Relaxed structures from a DFT study of these cases:
- HfCl4 adsorbed on amorphous Si2N2O with 1.7 NH2, 3.4 OH and 3.4 NH per nm²
- the reaction O-H* + HfCl4 → O-HfCl3* + HCl on amorphous Si2N2O with 1.7 NH2, 3.4 OH and 3.4 NH per nm²
- the reaction N-H* + HfCl4 → N-HfCl3* + HCl on amorphous Si2N2O with 1.7 NH2, 3.4 OH and 3.4 NH per nm²

They can include metastable forms and reference structures, such as a clean host or a free molecule. Learned potentials proposed many of the starting structures, and made any amorphous part.

A slab (Cl4H24HfN38O18Si35), relaxed in r2SCAN+rVV10 with the first 43 atoms held:
120
Lattice="10.922 0 0 0.0679 10.7905 0 0 0 30" pbc="T T F"
H 0.708 9.594 6
H 10.115 7.177 6.79
N 0.896 10.101 6.853
H 7.608 5.787 6.981
H 4.85 7.588 7.139
H 3.106 3.447 7.18
H 0.412 4.178 7.15
H 6.426 8.573 7.28
H 3.903 5.499 7.486
H 7.761 3.693 7.649
O 9.733 1.228 7.785
H 4.053 0.94 7.923
N 7.094 8.241 7.956
Si 10.594 10.637 7.956
N 2.712 3.195 8.079
Si 4.576 6.609 8.206
Si 7.427 6.565 8.23
Si 10.137 7.73 8.165
N 9.49 9.339 8.226
N 7.232 0.273 8.261
Si 1.631 9.395 8.302
H 3.095 9.39 8.338
N 7.762 3.068 8.436
Si 1.142 3.917 8.402
H 6.286 0.528 8.525
Si 8.35 1.5 8.583
N 0.922 7.84 8.628
Si 3.59 1.934 8.909
Si 7.85 9.495 8.861
N 6.018 6.035 9.082
N 8.939 6.819 9.06
N 0.775 10.541 9.269
N 3.588 7.161 9.469
O 0.424 2.97 9.571
N 1.164 5.246 9.554
Si 1.85 6.815 9.665
O 4.874 2.335 9.835
O 2.588 1.441 10.069
Si 8.107 3.356 10.133
N 8.503 1.684 10.304
N 9.365 4.446 10.44
Si 9.002 6.091 10.548
Si 0.161 4.258 10.594
Si 1.453 0.44 10.608
N 7.654 9.651 10.611
Si 6.164 5.467 10.731
N 6.687 3.826 10.951
Si 7.776 0.525 11.247
Si 3.833 7.171 11.188
Si 5.592 2.548 11.275
O 10.338 6.606 11.29
N 2.104 7.258 11.346
O 2.447 10.04 11.275
N 7.523 6.302 11.398
O 4.785 5.87 11.493
N 0.41 1.034 11.877
N 6.279 1.098 11.956
O 4.403 8.366 12.134
Si 1.804 8.781 12.071
N 0.134 9.106 12.077
O 4.642 3.313 12.332
N 0.414 4.022 12.322
Si 7.959 9.21 12.331
N 8.795 10.728 12.534
Si 10.426 7.636 12.556
Si 10.458 10.605 12.69
Si 0.784 2.414 12.853
Si 8.003 6.414 13.049
N 8.826 7.914 12.968
N 2.428 2.217 13.259
Si 5.935 0.191 13.448
N 6.644 9.356 13.442
Si 3.598 3.407 13.509
Si 10.751 5.079 13.732
N 0.372 6.746 13.708
N 2.314 8.689 13.715
Si 3.993 8.969 13.652
N 4.315 10.698 13.714
N 8.993 5.16 13.774
O 3.132 4.835 14.041
Si 3.182 1.079 14.323
O 10.894 2.146 14.261
N 6.889 6.475 14.318
O 10.696 10.475 14.316
O 6.518 1.105 14.688
Si 6.451 8.121 14.743
Si 1.379 7.682 14.79
N 4.276 2.467 14.9
O 6.762 3.779 14.884
N 4.775 8.221 14.945
Si 7.744 5.094 15.034
Si 0.311 0.874 15.236
N 0.632 4.565 15.159
Si 5.989 2.463 15.382
H 4.26 7.484 15.424
N 2.007 0.662 15.456
Si 2.27 5.019 15.475
H 0.313 3.719 15.604
H 10.724 9.045 15.584
H 3.742 2.91 15.697
N 2.368 6.686 15.769
O 0.514 8.484 15.914
O 7.359 8.639 15.99
H 2.263 0.045 16.219
O 2.941 4.067 16.579
N 8.445 5.126 16.563
O 10.473 0.97 16.651
H 9.377 5.499 16.673
H 2.327 6.937 16.752
H 7.372 8.088 16.779
N 5.879 2.512 17.104
Cl 5.368 5.782 17.345
H 0.066 1.148 17.443
H 7.889 5.21 17.401
H 5.642 1.633 17.559
H 6.7 2.881 17.576
Hf 4.033 3.953 18.335
Cl 3.127 1.71 18.529
Cl 2.477 5.247 19.5
Cl 5.666 3.643 20.047

A slab (Cl4H24HfN38O18Si35), relaxed in r2SCAN+rVV10 with the first 43 atoms held:
120
Lattice="10.922 0 0 0.0679 10.7905 0 0 0 30" pbc="T T F"
H 0.708 9.594 6
H 10.115 7.177 6.79
N 0.896 10.101 6.853
H 7.608 5.787 6.981
H 4.85 7.588 7.139
H 3.106 3.447 7.18
H 0.412 4.178 7.15
H 6.426 8.573 7.28
H 3.903 5.499 7.486
H 7.761 3.693 7.649
O 9.733 1.228 7.785
H 4.053 0.94 7.923
N 7.094 8.241 7.956
Si 10.594 10.637 7.956
N 2.712 3.195 8.079
Si 4.576 6.609 8.206
Si 7.427 6.565 8.23
Si 10.137 7.73 8.165
N 9.49 9.339 8.226
N 7.232 0.273 8.261
Si 1.631 9.395 8.302
H 3.095 9.39 8.338
N 7.762 3.068 8.436
Si 1.142 3.917 8.402
H 6.286 0.528 8.525
Si 8.35 1.5 8.583
N 0.922 7.84 8.628
Si 3.59 1.934 8.909
Si 7.85 9.495 8.861
N 6.018 6.035 9.082
N 8.939 6.819 9.06
N 0.775 10.541 9.269
N 3.588 7.161 9.469
O 0.424 2.97 9.571
N 1.164 5.246 9.554
Si 1.85 6.815 9.665
O 4.874 2.335 9.835
O 2.588 1.441 10.069
Si 8.107 3.356 10.133
N 8.503 1.684 10.304
N 9.365 4.446 10.44
Si 9.002 6.091 10.548
Si 0.161 4.258 10.594
Si 1.455 0.444 10.608
N 7.647 9.662 10.619
Si 6.158 5.466 10.727
N 6.686 3.829 10.956
Si 3.832 7.183 11.187
Si 7.763 0.543 11.263
Si 5.559 2.57 11.297
O 10.332 6.609 11.295
N 2.1 7.26 11.344
O 2.446 10.036 11.264
N 7.521 6.314 11.377
O 4.798 5.9 11.5
N 0.431 1.046 11.888
N 6.269 1.118 11.992
O 4.394 8.385 12.132
Si 1.793 8.785 12.058
N 0.122 9.117 12.065
O 4.589 3.379 12.295
N 0.423 4.02 12.321
Si 7.96 9.215 12.33
N 8.792 10.734 12.545
Si 10.423 7.647 12.553
Si 10.464 10.623 12.688
Si 0.842 2.419 12.875
Si 8.011 6.414 13.008
N 8.823 7.916 12.977
N 2.461 2.23 13.333
Si 5.924 0.184 13.479
N 6.645 9.326 13.455
Si 3.686 3.377 13.615
Si 3.96 8.992 13.643
Si 10.748 5.08 13.699
N 8.98 5.158 13.741
N 0.359 6.75 13.702
N 2.295 8.686 13.702
N 4.311 10.689 13.753
O 3.166 4.809 14.132
N 6.855 6.426 14.247
O 10.915 2.15 14.27
O 10.715 10.482 14.312
Si 3.254 1.136 14.427
Si 6.377 8.037 14.659
O 6.603 0.975 14.753
Si 1.377 7.677 14.779
N 4.398 2.42 14.87
O 6.832 3.692 14.895
Si 7.698 5.053 14.946
N 4.734 8.201 14.926
Si 0.345 0.878 15.242
N 0.567 4.589 15.158
Si 6.029 2.359 15.42
H 4.202 7.479 15.413
N 2.028 0.667 15.517
H 0.323 3.679 15.516
Si 2.216 5.003 15.484
H 10.786 9.1 15.546
N 2.338 6.672 15.778
O 0.543 8.512 15.894
O 7.281 8.273 16.063
H 2.299 10.773 16.237
H 7.281 9.179 16.402
H 9.343 5.561 16.52
H 3.406 3.475 16.573
N 8.346 5.338 16.559
H 9.589 0.922 16.739
O 10.546 0.983 16.68
O 2.659 4.066 16.723
H 2.247 6.93 16.756
N 6.322 2.271 17.09
H 8.258 4.505 17.143
Cl 5.388 5.789 17.091
H 6.141 1.415 17.595
H 6.094 3.07 17.668
Hf 7.323 6.949 18.026
Cl 9.503 7.835 18.22
Cl 6.133 8.806 18.879
Cl 7.48 5.461 19.818

A slab (Cl4H24HfN38O18Si35), relaxed in r2SCAN+rVV10 with the first 43 atoms held:
120
Lattice="10.922 0 0 0.0679 10.7905 0 0 0 30" pbc="T T F"
H 0.708 9.594 6
H 10.115 7.177 6.79
N 0.896 10.101 6.853
H 7.608 5.787 6.981
H 4.85 7.588 7.139
H 3.106 3.447 7.18
H 0.412 4.178 7.15
H 6.426 8.573 7.28
H 3.903 5.499 7.486
H 7.761 3.693 7.649
O 9.733 1.228 7.785
H 4.053 0.94 7.923
N 7.094 8.241 7.956
Si 10.594 10.637 7.956
N 2.712 3.195 8.079
Si 4.576 6.609 8.206
Si 7.427 6.565 8.23
Si 10.137 7.73 8.165
N 9.49 9.339 8.226
N 7.232 0.273 8.261
Si 1.631 9.395 8.302
H 3.095 9.39 8.338
N 7.762 3.068 8.436
Si 1.142 3.917 8.402
H 6.286 0.528 8.525
Si 8.35 1.5 8.583
N 0.922 7.84 8.628
Si 3.59 1.934 8.909
Si 7.85 9.495 8.861
N 6.018 6.035 9.082
N 8.939 6.819 9.06
N 0.775 10.541 9.269
N 3.588 7.161 9.469
O 0.424 2.97 9.571
N 1.164 5.246 9.554
Si 1.85 6.815 9.665
O 4.874 2.335 9.835
O 2.588 1.441 10.069
Si 8.107 3.356 10.133
N 8.503 1.684 10.304
N 9.365 4.446 10.44
Si 9.002 6.091 10.548
Si 0.161 4.258 10.594
Si 1.453 0.447 10.608
N 7.631 9.659 10.612
Si 6.156 5.463 10.724
N 6.685 3.828 10.956
Si 3.831 7.177 11.186
Si 7.751 0.542 11.252
Si 5.559 2.569 11.295
O 10.323 6.593 11.331
N 2.099 7.254 11.347
O 2.443 10.038 11.269
N 7.517 6.315 11.37
O 4.794 5.891 11.497
N 0.417 1.052 11.87
N 6.263 1.116 11.987
N 0.116 9.109 12.033
O 4.401 8.377 12.129
Si 1.786 8.783 12.054
O 4.587 3.371 12.297
N 0.414 4.019 12.332
Si 7.952 9.22 12.322
N 8.78 10.735 12.527
Si 10.413 7.66 12.572
Si 10.453 10.619 12.659
Si 0.825 2.406 12.885
Si 8 6.423 12.999
N 8.808 7.923 12.976
N 2.45 2.213 13.32
Si 5.922 0.188 13.475
N 6.644 9.333 13.456
Si 3.669 3.361 13.603
Si 3.969 8.989 13.634
Si 10.737 5.093 13.701
N 8.968 5.164 13.732
N 2.303 8.685 13.699
N 4.312 10.685 13.744
N 0.331 6.782 13.757
O 3.137 4.79 14.112
N 6.835 6.425 14.232
O 10.932 2.115 14.296
O 10.699 10.453 14.255
Si 3.237 1.117 14.415
O 6.594 0.986 14.747
Si 6.387 8.043 14.652
O 6.755 3.702 14.801
Si 1.396 7.706 14.799
N 4.365 2.411 14.877
Si 7.665 5.028 14.901
N 4.742 8.205 14.93
Si 0.324 0.786 15.226
N 0.54 4.572 15.159
Si 6.004 2.366 15.397
H 0.317 3.625 15.431
H 4.222 7.457 15.385
N 2.022 0.605 15.497
Si 2.194 4.974 15.47
N 2.321 6.636 15.769
O 0.739 8.723 15.892
O 7.332 8.26 16.041
H 2.285 10.576 16.065
H 7.574 9.17 16.257
H 3.354 3.378 16.458
N 8.273 5.222 16.542
H 9.292 5.309 16.54
H 0.102 8.362 16.528
O 10.413 0.88 16.609
O 2.681 4.033 16.695
H 2.365 6.914 16.742
N 6.308 2.342 17.066
H 8.048 4.385 17.087
Cl 5.376 5.91 17.184
H 10.898 0.99 17.428
H 6.418 1.467 17.554
H 5.899 3.042 17.669
Hf 7.409 6.94 17.976
Cl 9.728 7.621 18.042
Cl 6.495 8.872 18.965
Cl 7.609 5.501 19.803

A slab (Cl4H24HfN38O18Si35), relaxed in r2SCAN+rVV10 with the first 43 atoms held:
120
Lattice="10.922 0 0 0.0679 10.7905 0 0 0 30" pbc="T T F"
H 0.708 9.594 6
H 10.115 7.177 6.79
N 0.896 10.101 6.853
H 7.608 5.787 6.981
H 4.85 7.588 7.139
H 3.106 3.447 7.18
H 0.412 4.178 7.15
H 6.426 8.573 7.28
H 3.903 5.499 7.486
H 7.761 3.693 7.649
O 9.733 1.228 7.785
H 4.053 0.94 7.923
N 7.094 8.241 7.956
Si 10.594 10.637 7.956
N 2.712 3.195 8.079
Si 4.576 6.609 8.206
Si 7.427 6.565 8.23
Si 10.137 7.73 8.165
N 9.49 9.339 8.226
N 7.232 0.273 8.261
Si 1.631 9.395 8.302
H 3.095 9.39 8.338
N 7.762 3.068 8.436
Si 1.142 3.917 8.402
H 6.286 0.528 8.525
Si 8.35 1.5 8.583
N 0.922 7.84 8.628
Si 3.59 1.934 8.909
Si 7.85 9.495 8.861
N 6.018 6.035 9.082
N 8.939 6.819 9.06
N 0.775 10.541 9.269
N 3.588 7.161 9.469
O 0.424 2.97 9.571
N 1.164 5.246 9.554
Si 1.85 6.815 9.665
O 4.874 2.335 9.835
O 2.588 1.441 10.069
Si 8.107 3.356 10.133
N 8.503 1.684 10.304
N 9.365 4.446 10.44
Si 9.002 6.091 10.548
Si 0.161 4.258 10.594
Si 1.453 0.445 10.608
N 7.654 9.66 10.615
Si 6.164 5.472 10.733
N 6.687 3.832 10.954
Si 3.832 7.187 11.185
Si 7.764 0.542 11.263
Si 5.564 2.57 11.292
O 10.336 6.618 11.283
N 2.1 7.265 11.344
O 2.445 10.04 11.269
N 7.526 6.316 11.396
O 4.803 5.91 11.506
N 0.426 1.042 11.887
N 6.268 1.114 11.986
O 4.385 8.397 12.125
Si 1.795 8.789 12.062
N 0.126 9.118 12.084
O 4.586 3.376 12.282
N 0.436 4.02 12.312
Si 7.968 9.207 12.317
N 8.792 10.729 12.546
Si 10.434 7.638 12.553
Si 10.462 10.624 12.697
Si 0.839 2.42 12.864
Si 8.029 6.41 13.035
N 8.837 7.919 12.986
N 2.458 2.221 13.313
N 6.648 9.325 13.434
Si 5.927 0.186 13.475
Si 3.681 3.372 13.595
Si 3.957 8.988 13.641
N 9.007 5.147 13.727
Si 10.767 5.065 13.702
N 0.38 6.733 13.69
N 2.291 8.692 13.712
N 4.316 10.679 13.766
O 3.182 4.818 14.104
O 10.896 2.162 14.249
N 6.924 6.448 14.321
O 10.698 10.498 14.336
Si 3.248 1.132 14.418
Si 6.379 8.045 14.637
O 6.604 0.997 14.738
O 6.73 3.737 14.769
Si 1.372 7.668 14.777
N 4.374 2.418 14.863
N 4.732 8.147 14.895
Si 7.756 4.987 14.965
N 0.628 4.566 15.141
Si 0.33 0.918 15.246
H 4.186 7.399 15.324
Si 6.019 2.392 15.374
H 10.874 9.18 15.449
N 2.013 0.697 15.51
Si 2.259 5.008 15.472
H 0.287 3.747 15.617
N 2.356 6.68 15.772
O 0.476 8.481 15.87
H 7.892 9.194 15.942
O 7.148 8.587 16.067
H 2.223 0.054 16.266
H 3.326 3.366 16.488
N 8.398 4.954 16.508
O 10.568 1.043 16.694
O 2.826 4.159 16.729
H 2.308 6.945 16.749
H 9.635 0.854 16.838
H 9.216 5.475 16.779
N 6.325 2.387 17.045
H 8.035 4.353 17.23
H 6.327 1.511 17.547
H 5.909 3.11 17.615
Cl 5.535 6.569 17.65
Cl 4.49 10.215 17.781
Hf 6.277 8.769 18.103
Cl 8.206 10.208 18.178
Cl 6.333 8.461 20.401

A slab (Cl4H24HfN38O18Si35), relaxed in r2SCAN+rVV10 with the first 43 atoms held:
120
Lattice="10.922 0 0 0.0679 10.7905 0 0 0 30" pbc="T T F"
H 0.708 9.594 6
H 10.115 7.177 6.79
N 0.896 10.101 6.853
H 7.608 5.787 6.981
H 4.85 7.588 7.139
H 3.106 3.447 7.18
H 0.412 4.178 7.15
H 6.426 8.573 7.28
H 3.903 5.499 7.486
H 7.761 3.693 7.649
O 9.733 1.228 7.785
H 4.053 0.94 7.923
N 7.094 8.241 7.956
Si 10.594 10.637 7.956
N 2.712 3.195 8.079
Si 4.576 6.609 8.206
Si 7.427 6.565 8.23
Si 10.137 7.73 8.165
N 9.49 9.339 8.226
N 7.232 0.273 8.261
Si 1.631 9.395 8.302
H 3.095 9.39 8.338
N 7.762 3.068 8.436
Si 1.142 3.917 8.402
H 6.286 0.528 8.525
Si 8.35 1.5 8.583
N 0.922 7.84 8.628
Si 3.59 1.934 8.909
Si 7.85 9.495 8.861
N 6.018 6.035 9.082
N 8.939 6.819 9.06
N 0.775 10.541 9.269
N 3.588 7.161 9.469
O 0.424 2.97 9.571
N 1.164 5.246 9.554
Si 1.85 6.815 9.665
O 4.874 2.335 9.835
O 2.588 1.441 10.069
Si 8.107 3.356 10.133
N 8.503 1.684 10.304
N 9.365 4.446 10.44
Si 9.002 6.091 10.548
Si 0.161 4.258 10.594
Si 1.46 0.439 10.613
N 7.639 9.66 10.605
Si 6.164 5.461 10.726
N 6.683 3.825 10.956
Si 3.831 7.17 11.188
Si 7.748 0.544 11.255
Si 5.548 2.574 11.303
O 10.338 6.618 11.28
N 2.104 7.262 11.348
O 2.459 10.036 11.288
N 7.521 6.312 11.379
O 4.799 5.892 11.499
N 0.439 1.045 11.886
N 6.237 1.101 11.97
Si 1.806 8.782 12.078
N 0.141 9.12 12.093
O 4.388 8.335 12.193
O 4.582 3.392 12.307
N 0.445 4.026 12.31
Si 7.96 9.209 12.301
Si 10.424 7.647 12.545
N 8.791 10.726 12.523
Si 10.461 10.632 12.693
Si 0.852 2.421 12.871
Si 8.015 6.406 13.016
N 8.825 7.917 12.96
N 2.467 2.226 13.35
N 6.621 9.318 13.392
Si 5.921 0.177 13.472
Si 3.704 3.36 13.648
N 8.991 5.149 13.717
Si 10.741 5.066 13.678
N 0.369 6.735 13.68
N 2.312 8.647 13.742
Si 3.975 8.959 13.689
N 4.318 10.634 13.852
O 10.869 2.179 14.228
O 3.197 4.809 14.209
N 6.896 6.453 14.279
O 10.705 10.499 14.317
Si 3.241 1.131 14.483
H 4.567 6.996 14.649
O 6.647 0.993 14.68
Si 6.514 8.1 14.667
O 6.797 3.712 14.834
Si 1.339 7.665 14.774
N 4.42 2.384 14.866
N 4.754 7.964 14.943
Si 7.748 5.022 14.976
N 0.564 4.598 15.139
Si 0.286 0.935 15.236
Si 6.065 2.35 15.386
N 1.957 0.722 15.525
Si 2.188 4.96 15.514
H 10.758 9.11 15.507
H 0.199 3.804 15.643
N 2.291 6.684 15.899
O 0.44 8.449 15.877
O 7.3 8.713 15.934
H 2.165 0.139 16.328
N 8.45 5.121 16.499
H 9.255 5.711 16.646
H 9.487 1.081 16.664
O 10.448 1.052 16.651
H 1.711 6.753 16.745
O 2.446 3.998 16.781
H 7.232 8.314 16.815
Cl 5.124 5.406 16.854
N 6.415 2.173 17.035
H 3.342 3.933 17.126
Hf 4.198 7.641 17.216
Cl 4.095 10.024 17.244
H 7.927 4.974 17.347
H 6.225 1.277 17.46
H 6.229 2.92 17.686
Cl 6.094 7.842 18.67
Cl 2.608 7.261 18.898

A slab (H24N38O18Si35), relaxed in r2SCAN+rVV10 with the first 43 atoms held:
115
Lattice="10.922 0 0 0.0679 10.7905 0 0 0 30" pbc="T T F"
H 0.708 9.594 6
H 10.115 7.177 6.79
N 0.896 10.101 6.853
H 7.608 5.787 6.981
H 4.85 7.588 7.139
H 3.106 3.447 7.18
H 0.412 4.178 7.15
H 6.426 8.573 7.28
H 3.903 5.499 7.486
H 7.761 3.693 7.649
O 9.733 1.228 7.785
H 4.053 0.94 7.923
N 7.094 8.241 7.956
Si 10.594 10.637 7.956
N 2.712 3.195 8.079
Si 4.576 6.609 8.206
Si 7.427 6.565 8.23
Si 10.137 7.73 8.165
N 9.49 9.339 8.226
N 7.232 0.273 8.261
Si 1.631 9.395 8.302
H 3.095 9.39 8.338
N 7.762 3.068 8.436
Si 1.142 3.917 8.402
H 6.286 0.528 8.525
Si 8.35 1.5 8.583
N 0.922 7.84 8.628
Si 3.59 1.934 8.909
Si 7.85 9.495 8.861
N 6.018 6.035 9.082
N 8.939 6.819 9.06
N 0.775 10.541 9.269
N 3.588 7.161 9.469
O 0.424 2.97 9.571
N 1.164 5.246 9.554
Si 1.85 6.815 9.665
O 4.874 2.335 9.835
O 2.588 1.441 10.069
Si 8.107 3.356 10.133
N 8.503 1.684 10.304
N 9.365 4.446 10.44
Si 9.002 6.091 10.548
Si 0.161 4.258 10.594
Si 1.457 0.44 10.609
N 7.651 9.652 10.611
Si 6.16 5.463 10.727
N 6.686 3.827 10.953
Si 7.763 0.532 11.247
Si 3.833 7.173 11.187
Si 5.569 2.561 11.291
O 10.335 6.606 11.295
N 2.102 7.255 11.348
O 2.449 10.034 11.27
N 7.521 6.308 11.381
O 4.791 5.883 11.495
N 0.434 1.04 11.893
N 6.262 1.097 11.95
O 4.393 8.37 12.137
Si 1.805 8.781 12.068
N 0.134 9.11 12.078
O 4.616 3.352 12.324
N 0.422 4.019 12.326
Si 7.954 9.211 12.326
N 8.795 10.729 12.53
Si 10.418 7.644 12.553
Si 10.459 10.614 12.684
Si 0.838 2.417 12.872
Si 7.992 6.414 13.023
N 8.819 7.913 12.973
N 2.458 2.234 13.332
Si 5.933 0.185 13.449
N 6.634 9.335 13.431
Si 3.685 3.374 13.618
Si 10.744 5.082 13.704
N 0.361 6.751 13.707
N 2.314 8.682 13.718
Si 3.994 8.979 13.653
N 4.317 10.688 13.746
N 8.986 5.164 13.751
O 3.178 4.82 14.122
O 10.925 2.145 14.28
N 6.846 6.432 14.265
O 10.701 10.47 14.315
Si 3.252 1.123 14.409
O 6.609 1.051 14.658
Si 6.444 8.086 14.713
Si 1.376 7.679 14.776
N 4.352 2.425 14.915
O 6.797 3.717 14.884
N 4.772 8.212 14.949
Si 7.714 5.055 14.968
Si 0.339 0.86 15.228
N 0.588 4.582 15.158
Si 6.004 2.379 15.388
H 4.242 7.469 15.399
N 2.028 0.622 15.498
H 0.334 3.667 15.496
Si 2.231 5.011 15.471
H 10.759 9.077 15.545
N 2.342 6.679 15.786
O 0.518 8.494 15.908
O 7.341 8.458 16.024
H 2.28 10.576 16.042
H 7.794 7.702 16.418
H 3.407 3.441 16.46
N 8.29 5.324 16.547
O 10.464 0.96 16.638
O 2.764 4.121 16.72
H 9.285 5.447 16.671
H 2.201 6.918 16.761
N 6.15 2.328 17.089
H 7.874 4.83 17.322
H 0.078 1.08 17.423
H 7.067 2.093 17.447
H 5.467 1.772 17.585

A slab (Cl3H23HfN38O18Si35), relaxed in r2SCAN+rVV10 with the first 43 atoms held:
118
Lattice="10.922 0 0 0.0679 10.7905 0 0 0 30" pbc="T T F"
H 0.708 9.594 6
H 10.115 7.177 6.79
N 0.896 10.101 6.853
H 7.609 5.787 6.981
H 4.85 7.588 7.139
H 3.106 3.447 7.18
H 0.412 4.178 7.151
H 6.426 8.573 7.281
H 3.903 5.499 7.486
H 7.761 3.693 7.649
O 9.733 1.228 7.785
H 4.053 0.94 7.923
N 7.094 8.241 7.956
Si 10.594 10.637 7.956
N 2.712 3.195 8.079
Si 4.576 6.609 8.206
Si 7.427 6.565 8.23
Si 10.137 7.73 8.165
N 9.49 9.339 8.226
N 7.232 0.273 8.261
Si 1.631 9.395 8.302
H 3.095 9.39 8.338
N 7.762 3.069 8.437
Si 1.142 3.917 8.402
H 6.286 0.528 8.525
Si 8.35 1.501 8.583
N 0.922 7.84 8.628
Si 3.59 1.934 8.909
Si 7.85 9.495 8.861
N 6.018 6.035 9.082
N 8.939 6.819 9.06
N 0.775 10.541 9.269
N 3.588 7.161 9.469
O 0.424 2.97 9.571
N 1.164 5.246 9.554
Si 1.85 6.815 9.665
O 4.874 2.335 9.835
O 2.588 1.441 10.069
Si 8.107 3.356 10.133
N 8.503 1.684 10.305
N 9.365 4.446 10.44
Si 9.002 6.091 10.548
Si 0.161 4.258 10.594
Si 1.46 0.436 10.608
N 7.667 9.641 10.601
Si 6.166 5.47 10.736
N 6.687 3.829 10.949
Si 7.776 0.52 11.239
Si 3.827 7.172 11.184
Si 5.575 2.561 11.284
O 10.337 6.613 11.285
N 2.096 7.252 11.345
O 2.451 10.025 11.257
N 7.528 6.301 11.424
O 4.794 5.888 11.502
N 0.454 1.037 11.898
N 6.258 1.08 11.917
O 4.373 8.383 12.117
Si 1.802 8.78 12.064
N 0.134 9.112 12.097
N 0.442 4.024 12.313
Si 7.976 9.187 12.303
O 4.666 3.347 12.361
N 8.8 10.715 12.523
Si 10.437 7.63 12.558
Si 10.467 10.622 12.701
Si 0.873 2.427 12.859
N 8.841 7.906 12.989
Si 8.025 6.401 13.077
N 2.495 2.236 13.338
Si 5.917 0.144 13.378
N 6.621 9.301 13.358
Si 3.965 8.963 13.641
Si 3.725 3.363 13.651
Si 10.76 5.054 13.723
N 0.376 6.722 13.7
N 2.296 8.679 13.714
N 4.318 10.668 13.745
N 8.99 5.127 13.793
O 10.91 2.182 14.224
O 3.24 4.809 14.165
O 10.678 10.51 14.342
Si 3.256 1.107 14.429
N 6.958 6.498 14.407
O 6.656 0.975 14.595
Si 6.423 8.141 14.706
Si 1.367 7.669 14.782
N 4.411 2.388 14.938
N 4.75 8.143 14.888
O 6.881 3.664 15.065
N 0.65 4.554 15.147
Si 7.76 5.068 15.086
Si 0.31 0.941 15.226
H 4.219 7.406 15.347
Si 6.065 2.28 15.365
H 10.812 9.142 15.433
N 1.99 0.685 15.479
Si 2.267 5.017 15.499
H 0.325 3.728 15.623
N 2.349 6.69 15.791
O 0.465 8.491 15.864
O 7.111 8.882 16.009
H 2.193 0.038 16.233
H 3.276 3.36 16.546
O 10.488 1.256 16.609
N 8.231 5.308 16.683
O 2.819 4.181 16.775
H 2.27 6.959 16.765
H 8.728 6.148 16.939
N 6.369 1.744 17.042
H 9.965 0.643 17.143
H 8.462 4.547 17.3
H 7.264 2.096 17.378
Hf 6.597 10.033 17.452
Cl 4.258 10.503 17.509
H 5.669 2.074 17.702
Cl 8.512 0.03 18.55
Cl 6.325 8.388 19.086

A slab (Cl3H23HfN38O18Si35), relaxed in r2SCAN+rVV10 with the first 43 atoms held:
118
Lattice="10.922 0 0 0.0679 10.7905 0 0 0 30" pbc="T T F"
H 0.708 9.594 6
H 10.115 7.177 6.79
N 0.896 10.101 6.853
H 7.608 5.787 6.981
H 4.85 7.588 7.139
H 3.106 3.447 7.18
H 0.412 4.178 7.15
H 6.426 8.573 7.28
H 3.903 5.499 7.486
H 7.761 3.693 7.649
O 9.733 1.228 7.785
H 4.053 0.94 7.923
N 7.094 8.241 7.956
Si 10.594 10.637 7.956
N 2.712 3.195 8.079
Si 4.576 6.609 8.206
Si 7.427 6.565 8.23
Si 10.137 7.73 8.165
N 9.49 9.339 8.226
N 7.232 0.273 8.261
Si 1.631 9.395 8.302
H 3.095 9.39 8.338
N 7.762 3.068 8.437
Si 1.142 3.917 8.402
H 6.286 0.528 8.525
Si 8.35 1.5 8.583
N 0.922 7.84 8.628
Si 3.59 1.934 8.909
Si 7.85 9.495 8.861
N 6.018 6.035 9.082
N 8.939 6.819 9.06
N 0.775 10.541 9.269
N 3.588 7.161 9.469
O 0.424 2.97 9.571
N 1.164 5.246 9.554
Si 1.85 6.815 9.665
O 4.874 2.335 9.835
O 2.588 1.441 10.069
Si 8.107 3.356 10.133
N 8.503 1.684 10.305
N 9.365 4.446 10.44
Si 9.002 6.091 10.548
Si 0.161 4.258 10.594
Si 1.458 0.438 10.612
N 7.646 9.655 10.604
Si 6.161 5.461 10.725
N 6.685 3.825 10.954
Si 7.756 0.538 11.249
Si 3.827 7.166 11.198
Si 5.561 2.566 11.293
O 10.331 6.611 11.296
N 2.099 7.259 11.349
O 2.452 10.03 11.278
N 7.521 6.308 11.378
O 4.792 5.88 11.493
N 0.431 1.038 11.888
N 6.251 1.097 11.954
Si 1.797 8.781 12.077
N 0.128 9.111 12.077
O 4.381 8.325 12.211
O 4.599 3.353 12.316
N 0.419 4.02 12.321
Si 7.959 9.21 12.302
N 8.788 10.726 12.525
Si 10.418 7.643 12.558
Si 10.455 10.618 12.685
Si 0.831 2.417 12.873
Si 8.005 6.407 13.014
N 8.815 7.916 12.974
N 2.45 2.224 13.332
Si 5.914 0.185 13.447
N 6.619 9.328 13.386
Si 3.681 3.361 13.622
Si 10.741 5.072 13.712
N 0.355 6.744 13.706
N 2.286 8.681 13.737
Si 3.951 8.987 13.695
N 8.98 5.167 13.761
N 4.304 10.674 13.781
O 3.187 4.81 14.128
N 6.838 6.441 14.238
O 10.884 2.146 14.254
O 10.684 10.468 14.313
Si 3.229 1.126 14.439
Si 6.445 8.076 14.617
O 6.589 1.014 14.68
O 6.76 3.705 14.755
Si 1.347 7.671 14.797
N 4.353 2.408 14.908
Si 7.685 5.025 14.954
N 4.759 8.203 15.028
N 0.604 4.565 15.142
Si 0.296 0.877 15.226
H 4.252 7.339 15.259
Si 6.009 2.386 15.37
N 1.977 0.662 15.499
Si 2.234 4.998 15.477
H 0.277 3.723 15.588
H 10.745 9.083 15.566
N 2.343 6.672 15.768
O 0.484 8.476 15.923
O 7.149 8.528 16.026
H 2.259 10.735 16.183
H 3.425 3.462 16.534
O 10.394 0.961 16.616
N 8.208 5.099 16.554
O 2.75 4.125 16.739
H 2.299 6.923 16.75
H 8.87 5.809 16.833
N 6.232 2.457 17.052
H 7.55 4.894 17.293
H 10.884 1.119 17.425
H 7.187 2.515 17.379
Hf 5.793 8.691 17.384
H 5.718 1.81 17.634
Cl 4.257 10.49 17.571
Cl 4.992 6.575 17.949
Cl 7.154 9.224 19.192
